Relaxed structures: Y4Te3S4

In Y4Te3S4, a fraction x of the S atoms was replaced by Se. Every composition used one cell of 11 atoms with 4 of these sites, and the atoms and the lattice relaxed.

Y4Te3S4 (C2/m), relaxed in TM (VASP):
{"group": "C2/m", "cell": {"a": 6.71, "b": 13.711, "c": 6.69, "beta": 103.85}, "sites": [["S", "4g", 0, 0.2846, 0], ["S", "4h", 0, 0.209, 0.5], ["Te", "2a", 0, 0, 0], ["Te", "4i", 0.1322, 0.5, 0.3666], ["Y", "8j", 0.2386, 0.3392, 0.7434]]}

Y4Te3SeS3 (C2), relaxed in PBEsol (our DFT code):
{"group": "C2", "cell": {"a": 6.702, "b": 13.678, "c": 6.723, "beta": 103.9}, "sites": [["S", "2a", 0, 0.7156, 0], ["S", "2b", 0, 0.2097, 0.5], ["S", "2b", 0, 0.7881, 0.5], ["Se", "2a", 0, 0.2905, 0], ["Te", "2a", 0, 0.9998, 0], ["Te", "4c", 0.1331, 0.5003, 0.3679], ["Y", "4c", 0.2366, 0.6587, 0.7417], ["Y", "4c", 0.2455, 0.3392, 0.7367]]}

Y4Te3SeS3 (C2), relaxed in TM (VASP):
{"group": "C2", "cell": {"a": 6.754, "b": 13.742, "c": 6.776, "beta": 104.47}, "sites": [["S", "2a", 0, 0.714, 0], ["S", "2b", 0, 0.2087, 0.5], ["S", "2b", 0, 0.7892, 0.5], ["Se", "2a", 0, 0.2919, 0], ["Te", "2a", 0, 0.9997, 0], ["Te", "4c", 0.1314, 0.5004, 0.3699], ["Y", "4c", 0.2369, 0.6589, 0.7419], ["Y", "4c", 0.2456, 0.3389, 0.737]]}

Y4Te3SeS3 (C2), relaxed in LDA (CP2K):
{"group": "C2", "cell": {"a": 6.628, "b": 13.533, "c": 6.651, "beta": 103.98}, "sites": [["S", "2a", 0, 0.7153, 0], ["S", "2b", 0, 0.2088, 0.5], ["S", "2b", 0, 0.7888, 0.5], ["Se", "2a", 0, 0.2908, 0], ["Te", "2a", 0, 0.9996, 0], ["Te", "4c", 0.1356, 0.5006, 0.3662], ["Y", "4c", 0.2356, 0.6585, 0.7412], ["Y", "4c", 0.2443, 0.3393, 0.7359]]}

Y4Te3Se2S2 (C2), relaxed in PBEsol (our DFT code):
{"group": "C2", "cell": {"a": 6.801, "b": 13.694, "c": 6.779, "beta": 104.86}, "sites": [["S", "2a", 0, 0.7142, 0], ["S", "2b", 0, 0.2084, 0.5], ["Se", "2a", 0, 0.2891, 0], ["Se", "2b", 0, 0.7967, 0.5], ["Te", "2a", 0, 0.9985, 0], ["Te", "4c", 0.1289, 0.5012, 0.3696], ["Y", "4c", 0.2384, 0.6571, 0.7438], ["Y", "4c", 0.2389, 0.3383, 0.7427]]}

Y4Te3Se2S2 (C2), relaxed in TM (VASP):
{"group": "C2", "cell": {"a": 6.849, "b": 13.767, "c": 6.828, "beta": 105.33}, "sites": [["S", "2a", 0, 0.713, 0], ["S", "2b", 0, 0.2076, 0.5], ["Se", "2a", 0, 0.2904, 0], ["Se", "2b", 0, 0.7973, 0.5], ["Te", "2a", 0, 0.9986, 0], ["Te", "4c", 0.1273, 0.5012, 0.3709], ["Y", "4c", 0.2387, 0.6572, 0.7439], ["Y", "4c", 0.2391, 0.3381, 0.7427]]}

Y4Te3Se2S2 (C2), relaxed in LDA (CP2K):
{"group": "C2", "cell": {"a": 6.729, "b": 13.558, "c": 6.704, "beta": 104.89}, "sites": [["S", "2a", 0, 0.714, 0], ["S", "2b", 0, 0.2075, 0.5], ["Se", "2a", 0, 0.2894, 0], ["Se", "2b", 0, 0.7974, 0.5], ["Te", "2a", 0, 0.9983, 0], ["Te", "4c", 0.1306, 0.5016, 0.3671], ["Y", "4c", 0.2376, 0.6569, 0.7433], ["Y", "4c", 0.2379, 0.3383, 0.7418]]}

Y4Te3Se3S (C2), relaxed in PBEsol (our DFT code):
{"group": "C2", "cell": {"a": 6.875, "b": 13.752, "c": 6.81, "beta": 105.32}, "sites": [["S", "2a", 0, 0.7163, 0], ["Se", "2a", 0, 0.2895, 0], ["Se", "2b", 0, 0.2013, 0.5], ["Se", "2b", 0, 0.7969, 0.5], ["Te", "2a", 0, 0.9999, 0], ["Te", "4c", 0.1265, 0.5001, 0.3706], ["Y", "4c", 0.2317, 0.6573, 0.7498], ["Y", "4c", 0.2414, 0.3406, 0.7452]]}

Y4Te3Se3S (C2), relaxed in TM (VASP):
{"group": "C2", "cell": {"a": 6.925, "b": 13.827, "c": 6.856, "beta": 105.75}, "sites": [["S", "2a", 0, 0.715, 0], ["Se", "2a", 0, 0.2906, 0], ["Se", "2b", 0, 0.2008, 0.5], ["Se", "2b", 0, 0.7974, 0.5], ["Te", "2a", 0, 0.9999, 0], ["Te", "4c", 0.1253, 0.5002, 0.372], ["Y", "4c", 0.2321, 0.6574, 0.7496], ["Y", "4c", 0.2414, 0.3405, 0.7451]]}

Y4Te3Se3S (C2), relaxed in LDA (CP2K):
{"group": "C2", "cell": {"a": 6.806, "b": 13.622, "c": 6.732, "beta": 105.37}, "sites": [["S", "2a", 0, 0.7161, 0], ["Se", "2a", 0, 0.2897, 0], ["Se", "2b", 0, 0.2003, 0.5], ["Se", "2b", 0, 0.7977, 0.5], ["Te", "2a", 0, 0.9998, 0], ["Te", "4c", 0.1274, 0.5004, 0.3674], ["Y", "4c", 0.231, 0.6573, 0.7491], ["Y", "4c", 0.2404, 0.3406, 0.7443]]}

Y4Te3Se4 (C2/m), unstable to distortion according to a learned potential, relaxed in PBEsol (our DFT code):
{"group": "C2/m", "cell": {"a": 6.92, "b": 13.766, "c": 6.897, "beta": 105.84}, "sites": [["Se", "4g", 0, 0.2906, 0], ["Se", "4h", 0, 0.2027, 0.5], ["Te", "2a", 0, 0, 0], ["Te", "4i", 0.1252, 0.5, 0.3729], ["Y", "8j", 0.2389, 0.3427, 0.7429]]}

Y4Te3Se4 (C2/m), unstable to distortion according to a learned potential, relaxed in TM (VASP):
{"group": "C2/m", "cell": {"a": 6.964, "b": 13.847, "c": 6.941, "beta": 106.19}, "sites": [["Se", "4g", 0, 0.2915, 0], ["Se", "4h", 0, 0.2023, 0.5], ["Te", "2a", 0, 0, 0], ["Te", "4i", 0.124, 0.5, 0.3739], ["Y", "8j", 0.239, 0.3426, 0.7429]]}

Y4Te3Se4 (C2/m), unstable to distortion according to a learned potential, relaxed in LDA (CP2K):
{"group": "C2/m", "cell": {"a": 6.85, "b": 13.638, "c": 6.823, "beta": 105.89}, "sites": [["Se", "4g", 0, 0.291, 0], ["Se", "4h", 0, 0.2019, 0.5], ["Te", "2a", 0, 0, 0], ["Te", "4i", 0.1264, 0.5, 0.3704], ["Y", "8j", 0.2381, 0.3427, 0.7422]]}
